Relaxed surfaces of PbHg2S2F8O6 (P-3)

Miller indices refer to the conventional cell with roughly a = 5.3 Å, c = 12.2 Å. A slab's termination, or an adsorbate's site, needn't be the most stable one. Unless it was free, the lattice is the bulk crystal's, which may come from another functional.

A (0001) slab (8 F, 2 Hg, 6 O, 1 Pb and 2 S atoms), relaxed in r2SCAN+rVV10:
19
Lattice="5.2482 0 0 -2.6241 4.5451 0 0 0 26.1055" pbc="T T F"
F 0 3.03 7.266
S 0 3.03 8.827
O 0.661 1.783 9.165
O -1.41 3.082 9.165
O 0.75 4.226 9.165
Hg 2.624 1.515 10.394
F -0.829 1.462 11.83
F 1.772 3.096 11.83
F -0.943 4.532 11.83
Pb 0 0 13.053
F 3.567 0.013 14.276
F 0.852 1.449 14.276
F 3.453 3.083 14.276
Hg 0 3.03 15.711
O 1.874 0.319 16.941
O 4.034 1.464 16.941
O 1.964 2.762 16.941
S 2.624 1.515 17.279
F 2.624 1.515 18.84

A (0001) slab (16 F, 4 Hg, 12 O, 2 Pb and 4 S atoms), relaxed in r2SCAN+rVV10 with the first 20 atoms held:
38
Lattice="5.2482 0 0 -2.6241 4.5451 0 0 0 38.3488" pbc="T T F"
Pb 0 0 13.053
F 0.804 1.449 14.281
F -1.771 3.124 14.281
F 0.967 4.516 14.281
Hg 0 3.03 15.75
O 1.909 0.31 17.007
O 4.026 1.498 17.007
O 1.938 2.737 17.007
S 2.624 1.515 17.346
F 2.624 1.515 18.896
F 0 3.03 19.453
S 0 3.03 21.002
O 0.686 1.808 21.342
O -1.401 3.047 21.342
O 0.715 4.235 21.342
Hg 2.624 1.515 22.599
F 1.657 0.029 24.068
F 4.395 1.421 24.068
F 1.82 3.096 24.068
Pb 0 0 25.296
F 0 3.03 7.266
S 0 3.03 8.827
O 0.661 1.783 9.165
O -1.41 3.082 9.165
O 0.75 4.226 9.165
Hg 2.624 1.515 10.394
F -0.829 1.462 11.83
F 1.772 3.096 11.83
F -0.943 4.532 11.83
F 3.567 0.013 26.519
F 0.852 1.449 26.519
F 3.453 3.083 26.519
Hg 0 3.03 27.954
O 1.874 0.319 29.184
O 4.034 1.464 29.184
O 1.964 2.762 29.184
S 2.624 1.515 29.522
F 2.624 1.515 31.083
